Relaxed structures from a DFT study of P on Se's site beside a vacancy of Se in the same plane in free-standing monolayer 2H-WSe2

They can include metastable forms and reference structures, such as a clean host or a free molecule. Learned potentials proposed many of the starting structures, and made any amorphous part.

A slab (PSe70W36, charge -2, net moment 1 μB), relaxed in HSE06:
107
Lattice="19.7233 0 0 -9.8616 17.0809 0 0 0 19" pbc="T T F"
Se -1.652 4.776 7.701
Se -0.024 1.909 7.814
Se 14.76 4.748 7.848
Se 1.66 4.764 7.839
Se 3.309 1.883 7.897
Se 6.584 1.895 7.948
Se 13.148 1.891 7.93
Se 16.471 1.912 7.889
Se 11.495 4.746 7.946
Se 4.935 4.752 7.94
Se -3.3 7.603 7.862
Se 0.01 7.574 7.886
Se 3.293 7.598 7.945
Se 13.135 7.599 7.936
Se -4.936 10.444 7.944
Se -1.638 10.44 7.931
Se -8.22 16.138 7.929
Se -4.921 16.124 7.942
Se 8.209 16.137 7.934
Se 9.863 1.895 7.958
Se 8.216 4.747 7.966
Se 6.573 7.597 7.974
Se 9.853 7.596 7.971
Se 1.648 10.436 7.955
Se 4.931 10.443 7.982
Se 8.212 10.445 7.984
Se 11.499 10.446 7.97
Se -6.577 13.289 7.96
Se -3.283 13.284 7.956
Se 0.007 13.284 7.964
Se 3.292 13.286 7.979
Se 6.572 13.292 7.978
Se 9.856 13.291 7.967
Se -1.636 16.127 7.96
Se 1.647 16.127 7.964
Se 4.937 16.138 7.952
W -0.052 5.572 9.448
W 16.468 5.632 9.428
W 1.604 2.851 9.498
W 14.822 2.873 9.539
W -1.572 2.99 9.465
W -1.648 8.502 9.542
W 3.287 0.006 9.581
W 9.866 0 9.621
W 13.16 0.009 9.61
W 16.451 0.035 9.585
W -0.014 0.072 9.558
W 4.921 2.846 9.586
W 8.219 2.844 9.618
W 11.517 2.848 9.604
W 3.259 5.683 9.578
W 6.564 5.69 9.622
W 9.865 5.692 9.624
W 13.168 5.69 9.577
W -4.922 8.523 9.575
W 1.631 8.515 9.588
W 4.922 8.535 9.629
W 8.215 8.542 9.639
W 11.507 8.54 9.62
W -6.569 11.388 9.62
W -3.282 11.375 9.603
W -0.003 11.374 9.611
W 3.278 11.382 9.635
W 6.571 11.396 9.644
W 9.861 11.398 9.635
W -4.928 14.235 9.614
W -1.641 14.229 9.621
W 1.644 14.234 9.631
W -8.222 14.253 9.611
W 4.934 14.253 9.633
W 8.221 14.258 9.621
W -3.287 17.079 9.61
P -0.039 2.021 11.079
Se 3.219 1.923 11.21
Se 13.205 1.929 11.241
Se 16.55 2.032 11.176
Se 1.524 4.69 11.193
Se 14.904 4.748 11.193
Se -0.054 7.441 11.17
Se -3.244 7.468 11.173
Se -1.646 10.376 11.242
Se -8.251 16.198 11.24
Se 6.553 1.901 11.265
Se 9.876 1.904 11.274
Se 4.885 4.733 11.254
Se 8.215 4.741 11.281
Se 11.543 4.746 11.262
Se 3.251 7.56 11.261
Se 6.562 7.582 11.291
Se 9.871 7.588 11.288
Se 13.178 7.575 11.251
Se -4.914 10.405 11.26
Se 1.62 10.397 11.274
Se 4.92 10.433 11.296
Se 8.22 10.445 11.299
Se 11.515 10.439 11.284
Se -6.578 13.298 11.274
Se -3.288 13.27 11.272
Se -0.004 13.269 11.281
Se 3.289 13.289 11.291
Se 6.582 13.313 11.293
Se 9.865 13.315 11.283
Se -4.947 16.144 11.262
Se -1.646 16.132 11.277
Se 1.657 16.143 11.281
Se 4.96 16.181 11.273
Se 8.242 16.207 11.251

A slab (PSe70W36, charge +1), relaxed in rev-vdW-DF2:
107
Lattice="19.8263 0 0 -9.9132 17.1701 0 0 0 19" pbc="T T F"
Se -1.662 4.785 7.658
Se -0.034 1.914 7.832
Se 3.317 1.905 7.907
Se 6.618 1.911 7.943
Se 13.215 1.915 7.933
Se 16.547 1.912 7.902
Se 1.637 4.81 7.869
Se 11.563 4.777 7.95
Se 14.872 4.799 7.878
Se -3.323 7.621 7.869
Se 0.012 7.62 7.876
Se 3.308 7.641 7.941
Se 13.202 7.639 7.938
Se -4.964 10.491 7.935
Se -1.651 10.505 7.915
Se 1.661 10.493 7.945
Se -3.3 13.356 7.94
Se -8.254 16.204 7.91
Se -4.951 16.214 7.942
Se 4.957 16.215 7.948
Se 9.91 1.915 7.957
Se 4.946 4.777 7.952
Se 8.256 4.78 7.971
Se 6.607 7.634 7.975
Se 9.903 7.634 7.972
Se 4.956 10.492 7.976
Se 8.254 10.496 7.98
Se 11.558 10.492 7.963
Se 9.904 13.35 7.963
Se -6.611 13.352 7.958
Se 0.005 13.358 7.95
Se 3.311 13.357 7.972
Se 6.612 13.356 7.977
Se -1.646 16.222 7.953
Se 1.658 16.219 7.957
Se 8.26 16.228 7.956
W 1.584 2.87 9.522
W -1.621 3.048 9.492
W -0.14 5.649 9.47
W -3.19 5.664 9.474
W 0.044 0.038 9.599
W 3.286 0.006 9.6
W 6.606 0.008 9.627
W 9.92 0.006 9.637
W 13.232 0.017 9.629
W 16.513 0.02 9.625
W 4.953 2.858 9.616
W 8.255 2.866 9.643
W 11.574 2.87 9.63
W 14.908 2.892 9.567
W 3.266 5.733 9.612
W 6.59 5.722 9.649
W 9.922 5.723 9.649
W 13.242 5.73 9.609
W -4.946 8.566 9.6
W -1.657 8.555 9.553
W 1.637 8.565 9.608
W 11.566 8.583 9.643
W -6.604 11.439 9.635
W -3.304 11.438 9.612
W -0.002 11.435 9.619
W 3.296 11.442 9.649
W -4.946 14.306 9.628
W -1.653 14.308 9.629
W 1.65 14.311 9.642
W 8.266 14.332 9.648
W 11.552 14.319 9.628
W 4.943 8.577 9.652
W 8.256 8.588 9.661
W 6.601 11.45 9.662
W 9.915 11.448 9.654
W 4.966 14.324 9.651
P -0.079 2.018 11.039
Se 16.613 2.024 11.224
Se 1.492 4.758 11.215
Se 15.003 4.788 11.23
Se -3.245 7.525 11.22
Se -0.072 7.513 11.22
Se 3.235 1.933 11.252
Se 6.592 1.91 11.317
Se 9.922 1.916 11.317
Se 13.267 1.945 11.286
Se 4.904 4.761 11.307
Se 8.255 4.772 11.327
Se 11.604 4.773 11.313
Se 3.264 7.616 11.315
Se 6.596 7.625 11.337
Se 9.92 7.628 11.334
Se 13.246 7.623 11.304
Se -1.656 10.442 11.274
Se -4.937 10.463 11.299
Se 1.626 10.462 11.309
Se 4.941 10.486 11.338
Se 8.261 10.498 11.342
Se 11.578 10.49 11.328
Se -3.3 13.34 11.307
Se -0.008 13.34 11.311
Se -6.606 13.361 11.306
Se 3.301 13.36 11.326
Se 6.615 13.372 11.335
Se 9.919 13.369 11.327
Se -8.264 16.245 11.305
Se -4.974 16.227 11.296
Se -1.654 16.218 11.311
Se 1.665 16.229 11.317
Se 4.964 16.249 11.325
Se 8.282 16.281 11.295

A slab (PSe70W36, net moment 1 μB), relaxed in rev-vdW-DF2:
107
Lattice="19.8263 0 0 -9.9132 17.1701 0 0 0 19" pbc="T T F"
Se -1.657 4.784 7.666
Se -0.031 1.912 7.821
Se 3.314 1.902 7.901
Se 6.614 1.912 7.942
Se 13.217 1.912 7.927
Se 16.545 1.91 7.885
Se 1.634 4.81 7.862
Se 4.947 4.778 7.945
Se 11.565 4.777 7.947
Se 14.879 4.797 7.878
Se -3.321 7.617 7.871
Se 0.012 7.619 7.873
Se 3.308 7.64 7.938
Se 13.207 7.636 7.937
Se -4.962 10.49 7.936
Se -1.651 10.502 7.914
Se 1.659 10.493 7.942
Se -3.302 13.356 7.941
Se 0.005 13.358 7.947
Se -8.256 16.208 7.913
Se -4.951 16.214 7.937
Se -1.647 16.221 7.949
Se 4.958 16.215 7.941
Se 8.257 16.219 7.941
Se 9.912 1.915 7.953
Se 8.257 4.778 7.965
Se 6.606 7.634 7.97
Se 9.906 7.634 7.968
Se 4.957 10.494 7.97
Se 8.256 10.494 7.975
Se 11.559 10.493 7.962
Se -6.61 13.351 7.952
Se 3.31 13.355 7.965
Se 6.609 13.355 7.968
Se 9.907 13.352 7.958
Se 1.656 16.219 7.952
W 1.588 2.875 9.516
W -1.622 3.02 9.477
W -3.184 5.663 9.478
W -0.131 5.654 9.469
W 0.02 0.045 9.587
W 3.291 0.006 9.597
W 6.606 0.006 9.623
W 9.918 0.006 9.631
W 13.232 0.013 9.622
W 16.521 0.023 9.609
W 4.944 2.861 9.609
W 8.257 2.864 9.636
W 11.578 2.869 9.624
W 14.909 2.889 9.56
W 3.263 5.728 9.603
W 6.592 5.722 9.642
W 9.921 5.723 9.643
W 13.246 5.727 9.606
W -4.944 8.565 9.599
W -1.655 8.553 9.551
W 1.637 8.565 9.603
W 4.944 8.58 9.644
W 11.57 8.583 9.639
W -6.603 11.441 9.632
W -3.302 11.437 9.611
W -0.003 11.436 9.615
W 3.296 11.442 9.642
W 9.914 11.451 9.648
W -8.267 14.319 9.624
W -4.953 14.309 9.624
W -1.652 14.307 9.626
W 1.652 14.311 9.636
W 4.962 14.323 9.643
W 8.263 14.325 9.637
W 8.257 8.586 9.655
W 6.604 11.451 9.655
P -0.073 2.019 11.041
Se 3.229 1.935 11.247
Se 16.616 2.02 11.216
Se 1.495 4.753 11.213
Se 15.005 4.781 11.226
Se -3.243 7.525 11.22
Se -0.066 7.515 11.217
Se 6.587 1.912 11.306
Se 9.924 1.916 11.31
Se 13.271 1.941 11.279
Se 4.903 4.762 11.297
Se 8.255 4.769 11.319
Se 11.605 4.772 11.305
Se 3.265 7.612 11.304
Se 6.594 7.625 11.329
Se 9.922 7.628 11.327
Se 13.247 7.62 11.299
Se -1.654 10.441 11.27
Se -4.936 10.464 11.295
Se 1.627 10.462 11.302
Se 4.943 10.488 11.329
Se 8.261 10.497 11.334
Se 11.576 10.492 11.322
Se -3.303 13.342 11.301
Se -0.005 13.342 11.305
Se -6.608 13.361 11.305
Se 3.302 13.359 11.319
Se 6.613 13.373 11.326
Se 9.918 13.373 11.319
Se -4.974 16.229 11.293
Se -1.655 16.218 11.306
Se 1.664 16.229 11.309
Se -8.275 16.254 11.29
Se 4.972 16.252 11.311
Se 8.279 16.275 11.286

A slab (PSe70W36, charge -1), relaxed in rev-vdW-DF2:
107
Lattice="19.8263 0 0 -9.9132 17.1701 0 0 0 19" pbc="T T F"
Se -1.65 4.774 7.676
Se -0.025 1.908 7.788
Se 3.309 1.903 7.892
Se 6.611 1.912 7.937
Se 9.914 1.913 7.945
Se 13.218 1.908 7.914
Se 16.541 1.903 7.851
Se 1.631 4.804 7.853
Se 4.949 4.779 7.93
Se 11.57 4.777 7.941
Se 14.888 4.794 7.876
Se -3.315 7.611 7.872
Se 0.011 7.616 7.869
Se 3.307 7.638 7.93
Se 13.213 7.635 7.935
Se -4.96 10.489 7.936
Se -1.652 10.5 7.912
Se 1.656 10.492 7.936
Se -6.61 13.353 7.945
Se -3.305 13.356 7.939
Se 0.003 13.357 7.942
Se 9.91 13.353 7.948
Se -8.263 16.215 7.912
Se -4.953 16.214 7.929
Se -1.65 16.218 7.943
Se 1.653 16.216 7.942
Se 4.958 16.214 7.927
Se 8.253 16.21 7.908
Se 8.26 4.776 7.957
Se 6.607 7.635 7.962
Se 9.91 7.634 7.963
Se 4.957 10.495 7.961
Se 8.258 10.494 7.967
Se 11.563 10.494 7.959
Se 3.306 13.353 7.953
Se 6.606 13.353 7.954
W -1.614 2.963 9.449
W 1.581 2.872 9.509
W 14.913 2.881 9.546
W -3.172 5.661 9.479
W -0.123 5.658 9.468
W -1.653 8.552 9.549
W 3.293 0.009 9.589
W 6.604 0.003 9.616
W 9.917 0.003 9.623
W 13.23 0.01 9.608
W 16.534 0.025 9.58
W -0.017 0.064 9.559
W 4.936 2.866 9.597
W 8.258 2.862 9.627
W 11.583 2.866 9.613
W 3.265 5.722 9.589
W 6.593 5.721 9.631
W 9.923 5.721 9.636
W 13.251 5.724 9.599
W -4.939 8.562 9.598
W 1.635 8.564 9.596
W 4.943 8.582 9.634
W 8.258 8.585 9.646
W 11.574 8.583 9.634
W -6.601 11.445 9.629
W -3.301 11.436 9.609
W -0.003 11.436 9.611
W 3.295 11.442 9.633
W 6.605 11.452 9.643
W 9.913 11.452 9.64
W -8.265 14.323 9.615
W -4.957 14.312 9.619
W -1.652 14.307 9.621
W 1.653 14.311 9.627
W 4.958 14.322 9.628
W 8.261 14.325 9.618
P -0.068 2.016 11.08
Se 3.217 1.94 11.237
Se 16.627 2.015 11.198
Se 1.501 4.741 11.204
Se 15.012 4.77 11.216
Se -3.238 7.521 11.222
Se -0.061 7.514 11.215
Se 6.581 1.914 11.292
Se 9.927 1.915 11.299
Se 13.278 1.936 11.266
Se 4.902 4.762 11.285
Se 8.256 4.767 11.309
Se 11.609 4.768 11.296
Se 3.266 7.607 11.291
Se 6.593 7.624 11.317
Se 9.923 7.627 11.319
Se 13.25 7.616 11.294
Se -1.653 10.441 11.267
Se -4.936 10.464 11.292
Se 1.629 10.461 11.295
Se 4.945 10.49 11.317
Se 8.261 10.499 11.324
Se 11.575 10.494 11.314
Se -3.305 13.345 11.295
Se -0.003 13.343 11.298
Se -6.613 13.368 11.3
Se 3.304 13.36 11.308
Se 6.614 13.379 11.311
Se 9.914 13.381 11.304
Se -4.979 16.233 11.287
Se -1.656 16.22 11.299
Se 1.666 16.229 11.298
Se -8.299 16.276 11.264
Se 4.984 16.257 11.287
Se 8.281 16.278 11.269

A slab (PSe70W36, charge -2, net moment 1 μB), relaxed in rev-vdW-DF2:
107
Lattice="19.8263 0 0 -9.9132 17.1701 0 0 0 19" pbc="T T F"
Se -1.668 4.791 7.676
Se -0.01 1.908 7.791
Se 1.647 4.791 7.848
Se 14.855 4.785 7.846
Se -3.325 7.648 7.841
Se 3.327 1.895 7.885
Se 6.62 1.907 7.936
Se 9.918 1.909 7.945
Se 13.226 1.908 7.92
Se 16.561 1.921 7.875
Se 4.952 4.776 7.933
Se 11.559 4.773 7.934
Se 0.005 7.594 7.89
Se 3.299 7.634 7.94
Se 13.203 7.641 7.921
Se -4.963 10.501 7.928
Se -1.646 10.495 7.915
Se 1.651 10.485 7.943
Se -6.61 13.357 7.944
Se -3.298 13.355 7.938
Se 0.008 13.356 7.948
Se -8.259 16.217 7.912
Se -4.944 16.21 7.927
Se -1.643 16.215 7.946
Se 1.658 16.215 7.949
Se 4.961 16.222 7.935
Se 8.253 16.219 7.917
Se 8.258 4.774 7.958
Se 6.601 7.634 7.966
Se 9.903 7.635 7.96
Se 4.951 10.494 7.971
Se 8.252 10.497 7.971
Se 11.558 10.5 7.955
Se 3.307 13.353 7.965
Se 6.603 13.359 7.963
Se 9.908 13.359 7.951
W -3.238 5.7 9.436
W 1.611 2.857 9.51
W 14.913 2.896 9.546
W -1.545 2.992 9.465
W -0.099 5.577 9.482
W -1.671 8.547 9.547
W 3.305 0.005 9.586
W 6.61 -0.001 9.616
W 9.921 0.002 9.627
W 13.23 0.011 9.616
W 16.534 0.033 9.587
W -0.007 0.07 9.561
W 4.946 2.859 9.596
W 8.264 2.859 9.627
W 11.582 2.865 9.612
W 3.267 5.711 9.594
W 6.594 5.718 9.633
W 9.92 5.722 9.633
W 13.24 5.725 9.584
W -4.946 8.572 9.582
W 1.63 8.56 9.602
W 4.94 8.577 9.641
W 8.254 8.586 9.647
W 11.568 8.587 9.626
W -6.603 11.448 9.624
W -3.299 11.438 9.607
W -0.004 11.437 9.617
W 3.289 11.44 9.642
W 6.602 11.455 9.65
W 9.912 11.457 9.64
W -8.263 14.326 9.615
W -4.952 14.31 9.617
W -1.649 14.305 9.624
W 1.653 14.311 9.635
W 4.957 14.329 9.637
W 8.263 14.331 9.623
P -0.031 2.014 11.106
Se 3.237 1.929 11.24
Se 16.655 2.041 11.193
Se 1.521 4.708 11.227
Se 15.002 4.789 11.208
Se -3.261 7.523 11.214
Se -0.071 7.478 11.203
Se 6.589 1.91 11.293
Se 9.932 1.915 11.301
Se 13.284 1.944 11.265
Se 4.907 4.755 11.287
Se 8.258 4.766 11.308
Se 11.609 4.771 11.291
Se 3.259 7.599 11.295
Se 6.593 7.621 11.32
Se 9.922 7.628 11.315
Se 13.247 7.618 11.278
Se -1.656 10.433 11.265
Se -4.939 10.464 11.285
Se 1.623 10.455 11.304
Se 4.942 10.488 11.323
Se 8.26 10.5 11.324
Se 11.575 10.495 11.309
Se -3.304 13.341 11.296
Se -0.004 13.342 11.306
Se -6.611 13.368 11.298
Se 3.305 13.36 11.316
Se 6.615 13.383 11.316
Se 9.916 13.384 11.305
Se -4.971 16.228 11.287
Se -1.653 16.218 11.301
Se 1.667 16.23 11.307
Se -8.291 16.278 11.264
Se 4.986 16.266 11.298
Se 8.286 16.289 11.271
